Relaxed surfaces of Rb2GeW3O12 (P4332)

Miller indices refer to the conventional cell with roughly a = 10.1 Å. A slab's termination, or an adsorbate's site, needn't be the most stable one. Unless it was free, the lattice is the bulk crystal's, which may come from another functional.

A (100) slab (8 Ge, 96 O, 16 Rb and 24 W atoms), relaxed in r2SCAN with the first 86 atoms held:
144
Lattice="10.1177 0 0 0 10.1177 0 0 0 36.2782" pbc="T T F"
O 7.591 2.53 12.438
O 2.509 7.614 12.457
Rb 5.13 0.071 13.009
O 8.23 -0.001 13.077
O 0.003 1.888 13.08
O 5.062 3.171 13.081
O 3.171 5.06 13.083
O 6.965 5.084 13.1
O 5.079 6.965 13.106
O 0.02 8.212 13.055
O 1.906 10.092 13.06
Rb 0.071 4.987 13.152
O 2.533 2.529 13.722
O 7.568 7.563 13.703
W 1.351 1.179 14.345
Ge 6.324 6.324 14.345
W 8.853 8.767 14.259
W 3.88 3.794 14.431
O 5.084 5.079 14.986
O 0.001 10.114 14.968
Rb 7.66 2.458 15.538
O 2.555 0.623 15.63
O 0.642 2.526 15.61
O 4.436 2.509 15.635
O 2.53 4.417 15.613
O 7.563 5.682 15.589
O 5.682 7.568 15.584
O 9.476 7.585 15.609
O 7.588 9.476 15.606
Rb 2.458 7.517 15.681
O 5.033 0.02 16.233
O -0.001 5.056 16.252
W 6.238 8.853 16.788
Ge 3.794 1.265 16.874
W 8.767 6.238 16.874
W 1.265 3.708 16.96
O 2.55 2.504 17.516
O 7.585 7.588 17.497
O 3.153 0.026 18.119
O 6.946 0.001 18.136
O 5.039 1.906 18.114
O 1.888 5.058 18.142
O 10.114 6.946 18.14
O 5.056 8.23 18.138
Rb 10.046 10.046 18.068
O 10.097 3.153 18.165
O 8.212 5.033 18.159
Rb 4.987 5.13 18.21
O 7.608 2.555 18.762
O 2.526 7.589 18.781
W 6.324 1.351 19.318
Ge 8.853 3.794 19.404
W 3.708 8.939 19.404
W 1.179 6.324 19.49
O 5.058 0.003 20.027
O 10.092 5.039 20.045
O 9.494 2.55 20.643
O 7.614 4.436 20.648
Rb 7.517 7.66 20.597
O 7.589 0.642 20.665
O 5.701 2.533 20.668
Rb 2.601 2.601 20.74
O 2.529 5.701 20.672
O 0.623 7.608 20.694
O 4.417 7.591 20.669
O 2.504 9.494 20.689
O 5.06 5.062 21.31
O 0.026 10.097 21.292
W 8.939 1.265 21.847
W 6.409 3.88 21.933
Ge 1.265 8.853 21.933
W 3.794 6.409 22.019
O 7.591 2.53 22.556
O 2.509 7.614 22.575
Rb 5.13 0.071 23.127
O 8.23 -0.001 23.195
O 0.003 1.888 23.197
O 5.062 3.171 23.199
O 3.171 5.06 23.201
O 6.965 5.084 23.218
O 5.079 6.965 23.224
O 0.02 8.212 23.172
O 1.906 10.092 23.178
Rb 0.071 4.987 23.269
O 2.533 2.529 23.84
O 7.568 7.563 23.821
O 5.298 2.227 7.756
O 7.145 0.212 7.893
O 3.695 8.956 7.902
O 2.037 6.694 8.05
Rb 9.914 10.105 8.248
O 9.509 7.266 8.297
O 7.97 2.81 8.469
Rb 4.217 4.735 8.49
W 6.504 1.553 8.798
O 0.083 4.704 9.088
W 0.705 6.485 9.128
W 3.953 9.153 9.58
Ge 8.858 3.721 9.671
O 5.162 0.353 9.836
O 7.73 0.815 10.437
O 5.986 2.802 10.363
O 4.587 7.671 10.387
O 2.408 9.532 10.43
O 2.571 5.79 10.547
O 9.735 2.574 10.639
O 0.601 7.54 10.63
O 7.851 4.702 10.697
Rb 7.545 7.625 10.795
O 5.104 5.123 11.189
O 0.001 10.02 11.193
W 8.943 1.208 11.743
W 6.386 3.844 11.836
Ge 1.272 8.823 11.838
W 3.709 6.293 11.865
W 1.327 1.215 24.442
Ge 6.331 6.354 24.44
W 8.768 8.884 24.413
W 3.884 3.851 24.535
O 5.06 5.156 25.085
O 0.045 10.053 25.089
Rb 2.487 7.552 25.483
O 2.793 0.356 25.581
O 4.676 2.485 25.639
O 5.66 7.636 25.648
O 7.63 9.387 25.731
O 2.672 4.244 25.841
O 7.467 5.645 25.848
O 0.927 2.257 25.915
O 9.646 7.505 25.891
O 0.103 4.706 26.442
Ge 3.799 1.337 26.607
W 9.012 6.023 26.698
O 5.142 0.355 27.19
W 5.764 8.691 27.15
W 1.445 3.506 27.48
Rb 9.276 0.324 27.788
O 2.912 2.249 27.809
Rb 4.855 5.072 28.03
O 4.45 7.91 27.981
O 7.095 8.482 28.229
O 2.086 4.847 28.385
O 8.754 6.22 28.376
O 0.239 2.832 28.522

A (110) slab (8 Ge, 96 O, 16 Rb and 24 W atoms), relaxed in r2SCAN with the first 52 atoms held:
144
Lattice="10.1177 0 0 0 14.3086 0 0 0 30.2086" pbc="T T F"
Rb 10.046 0 13.215
Rb 7.66 3.577 13.215
O 3.153 0.032 13.32
O 6.946 0.003 13.314
Ge 3.794 1.789 13.316
O 4.436 3.545 13.32
O 0.642 3.574 13.314
Rb 0.071 7.053 13.316
O 3.171 7.153 13.318
O 6.965 7.158 13.348
O 0.623 10.728 13.348
O 4.417 10.733 13.318
Rb 7.517 10.832 13.316
W 3.88 5.305 13.376
W 3.794 8.943 13.437
W 3.708 12.581 13.376
O 5.039 1.366 14.645
O 2.55 2.211 14.645
O 2.53 4.91 14.653
O 5.084 5.821 14.678
O 5.079 8.484 14.682
O 2.509 9.402 14.682
O 2.504 12.065 14.678
O 5.058 12.976 14.653
W 6.324 0.122 15.104
W 1.265 3.456 15.104
Ge 6.324 7.154 15.104
Ge 1.265 10.731 15.104
O 7.563 5.821 15.531
O 7.568 8.484 15.527
O 0.02 9.402 15.527
O 0.026 12.065 15.531
O 7.608 1.366 15.563
O 10.097 2.211 15.563
O -0.001 4.91 15.556
O 7.589 12.976 15.556
W 8.767 5.305 16.832
W 8.853 8.943 16.771
W 8.939 12.581 16.832
O 5.701 0.003 16.895
O 9.494 0.032 16.889
Ge 8.853 1.789 16.893
O 8.212 3.545 16.889
O 1.888 3.574 16.895
Rb 2.458 7.053 16.893
O 5.682 7.158 16.86
O 9.476 7.153 16.89
O 1.906 10.728 16.86
O 8.23 10.733 16.89
Rb 5.13 10.832 16.893
Rb 2.601 0 16.994
Rb 4.987 3.577 16.994
O 2.112 10.599 6.776
O 9.873 5 8.01
O 7.466 1.38 8.15
O 7.063 5.569 8.198
W 1.112 10.671 8.163
O 0.023 12.113 8.153
O 7.387 12.687 8.198
O 0.095 9.198 8.327
O 0.033 2.251 8.402
Ge 0.665 3.821 8.9
W 8.383 5.469 9.257
O 9.006 7.235 9.27
W 8.59 1.674 9.382
W 8.521 12.431 9.433
O 8.254 10.515 9.488
O 9.316 14.193 9.513
O 2.227 3.441 9.572
O 8.19 3.544 9.621
O 2.157 10.734 9.641
Rb 2.181 0.233 9.694
O 5.372 14.301 9.758
Rb 5.128 3.649 9.897
O 5.582 7.285 9.894
Ge 9.005 8.922 9.864
Rb 5.144 10.681 9.98
Rb 2.672 7.139 10.189
O 0.267 4.715 10.513
O 7.542 1.269 10.931
O 10.104 11.834 10.893
O 7.479 12.862 10.904
O 7.606 5.766 10.951
O 0.223 9.153 11.016
O 0.096 2.169 11.069
O 7.728 8.532 11.116
W 6.101 0.032 11.327
W 6.365 7.268 11.473
W 1.318 3.434 11.565
W 1.208 10.708 11.631
O 2.602 2.18 11.933
O 5.048 1.374 12.006
O 2.493 4.895 12.008
O 5.062 5.809 12.006
O 5.099 8.56 12.048
O 2.574 9.42 11.957
O 2.471 12.088 11.96
O 5.038 12.923 12.002
O 10.107 2.203 18.202
O 10.097 4.962 18.207
O 7.53 5.798 18.249
O 0.04 9.326 18.16
O 0.003 12.076 18.202
O 7.552 12.991 18.201
O 7.661 1.397 18.276
O 7.633 8.466 18.251
W 6.376 0.143 18.644
W 6.267 7.178 18.578
W 1.307 10.618 18.735
W 1.042 3.545 18.881
O 5.155 1.409 19.139
O 2.669 9.354 19.093
O 5.282 8.732 19.192
O 2.483 2.308 19.277
O 2.42 5.024 19.305
O 5.045 6.052 19.315
O 2.547 12.12 19.257
O 5.326 13.17 19.695
Rb 7.731 10.747 20.02
Rb 0.085 7.204 20.228
Ge 3.946 8.963 20.345
O 0.523 10.601 20.314
Rb 0.069 14.237 20.311
Rb 7.24 3.344 20.514
O 0.313 3.585 20.451
O 3.131 0.033 20.588
O 7.286 0.136 20.637
O 7.216 7.152 20.567
O 4.257 3.693 20.695
O 3.195 7.371 20.721
W 3.531 1.903 20.826
W 3.462 5.455 20.776
O 3.947 10.651 20.939
W 3.324 12.416 20.951
Ge 5.724 14.065 21.309
O 5.092 1.326 21.806
O 5.154 8.688 21.882
O 2.328 5.198 22.011
W 6.171 7.215 22.045
O 2.004 12.317 22.01
O 2.407 2.198 22.058
O 5.082 5.773 22.056
O 4.815 12.886 22.198
O 7.171 7.287 23.432

A (111) slab (8 Ge, 96 O, 16 Rb and 24 W atoms), relaxed in r2SCAN with the first 60 atoms held:
144
Lattice="14.3086 0 0 7.1543 12.3916 0 0 0 28.0928" pbc="T T F"
O 12.943 3.346 12.068
O 5.825 3.358 12.121
O 8.488 3.365 12.121
O 15.641 3.358 12.086
O 7.15 5.668 12.121
O 14.306 5.673 12.083
O 19.248 9.535 12.068
O 9.396 9.559 12.086
O 12.068 9.558 12.083
O 16.552 9.553 12.083
O 10.735 11.901 12.068
O 17.888 11.866 12.086
Rb 17.785 6.138 12.414
Rb 10.731 6.312 12.414
Rb 14.41 12.333 12.414
Rb 0 0 12.578
Ge 7.154 4.131 13.185
W 14.187 4.131 13.185
W 17.946 10.221 13.185
W 10.792 10.432 13.185
Rb 14.309 8.261 13.791
Rb 10.731 1.949 13.956
Rb 3.476 2.124 13.956
Rb 7.255 8.319 13.956
O 7.15 2.593 14.248
O 5.825 4.903 14.248
O 8.488 4.896 14.248
O 14.306 2.588 14.287
O 12.943 4.915 14.301
O 15.641 4.903 14.284
O 10.734 8.786 14.284
O 17.89 8.751 14.301
O 9.397 11.1 14.287
O 12.094 11.117 14.301
O 16.551 11.094 14.284
O 19.223 11.095 14.287
O 5.792 0.749 15.732
O 1.335 0.773 15.748
O 8.488 0.768 15.744
O 12.972 0.77 15.748
O 10.764 4.642 15.732
O 3.575 4.656 15.744
O 12.097 6.947 15.738
O 4.907 7.001 15.732
O 9.399 6.967 15.744
O 16.552 7.003 15.738
O 7.156 10.849 15.748
O 14.276 10.833 15.738
W 7.094 2.03 16.006
W 9.004 5.128 16.006
W 5.366 5.233 16.006
Ge 12.52 5.163 16.106
W 16.036 5.268 16.106
W 10.853 8.261 16.106
Ge 17.886 8.261 16.106
W 16.036 11.254 16.106
Ge 12.52 11.359 16.106
W 14.248 2.1 16.205
W 19.674 11.289 16.205
W 9.004 11.394 16.205
Rb 0 0 8.106
O 14.267 6.534 8.3
O 15.825 9.088 8.3
O 12.834 9.16 8.3
O 10.891 0.551 8.371
O 2.186 2.685 8.371
O 8.386 9.156 8.371
O 14.161 2.471 9.741
O 19.396 11.029 9.741
O 9.368 11.284 9.741
O 7.178 2.637 9.762
O 12.887 4.767 9.844
O 5.849 4.857 9.762
O 8.436 4.898 9.762
O 18.045 8.777 9.844
O 11.994 11.24 9.844
O 15.594 4.803 9.894
O 10.671 8.877 9.894
O 16.661 11.104 9.894
W 15.94 2.995 9.973
W 14.137 6.187 9.959
W 16.19 9.149 9.959
W 12.599 9.446 9.959
W 8.932 9.481 9.973
W 18.053 12.307 9.973
O 4.877 1.387 10.188
O 10.669 3.53 10.188
O 5.917 7.474 10.188
Ge 3.555 0.01 10.374
W 8.894 3.043 10.396
Ge 12.522 3.074 10.374
W 5.342 3.167 10.396
W 7.226 6.181 10.396
Ge 5.386 9.308 10.374
O 9.344 1.317 10.493
O 3.623 3.64 10.493
O 8.496 7.434 10.493
O 15.628 7.442 10.483
O 12.939 7.528 10.483
O 14.358 9.814 10.483
O 2.294 1.291 10.635
O 12.043 1.341 10.635
O 7.125 9.759 10.635
O 5.815 3.355 16.407
O 8.496 3.359 16.407
O 7.152 5.678 16.407
O 15.63 3.325 16.462
O 12.938 3.38 16.526
O 14.271 5.674 16.451
O 16.568 9.522 16.451
O 19.221 9.515 16.526
O 9.373 9.585 16.462
O 12.087 9.587 16.451
O 10.767 11.889 16.526
O 17.922 11.873 16.462
Rb 14.309 8.261 17.676
O 16.578 5.364 17.858
O 10.665 7.744 17.858
O 15.683 11.674 17.858
O 14.326 1.582 18.031
O 7.271 1.65 17.964
O 4.948 5.27 17.964
O 9.244 5.472 17.964
O 12.312 5.601 17.961
O 17.611 7.862 17.961
O 13.003 11.32 17.961
O 8.516 11.586 18.031
O 20.084 11.615 18.031
Rb 10.299 1.927 18.072
Rb 3.674 2.509 18.072
Rb 7.49 7.955 18.072
Ge 0 0 18.987
W 6.724 0.189 18.986
W 10.783 5.729 18.986
W 3.956 6.474 18.986
Rb 14.429 4.295 19.323
Rb 10.814 10.14 19.323
Rb 17.683 10.348 19.323
O 5.297 0.872 19.736
O 10.905 4.151 19.736
O 5.261 7.368 19.736
O 17.29 5.962 20.335
O 10.826 6.829 20.335
O 14.809 11.993 20.335
